Relaxed surfaces of CsCo3Ge4 (R-3m)

Miller indices refer to the conventional cell with roughly a = 5.0 Å, c = 53.2 Å. A slab's termination, or an adsorbate's site, needn't be the most stable one. Unless it was free, the lattice is the bulk crystal's, which may come from another functional.

A (0001) slab (6 Co, 2 Cs and 8 Ge atoms), relaxed in r2SCAN+rVV10 with the first 10 atoms held:
16
Lattice="4.9024 0 0 -2.4512 4.2456 0 0 0 28.8267" pbc="T T F"
Ge 0 0 12.475
Co 2.451 0 12.496
Co -1.226 2.123 12.496
Co 1.226 2.123 12.496
Ge 2.451 1.415 14.414
Ge 0 2.83 14.413
Co 2.451 0 16.331
Co -1.225 2.123 16.331
Co 1.225 2.123 16.331
Ge 0 0 16.352
Cs 0 0 8.275
Ge 2.451 1.415 10.555
Ge 0 2.83 10.557
Ge 2.451 1.415 18.27
Ge 0 2.83 18.271
Cs 0 0 20.551
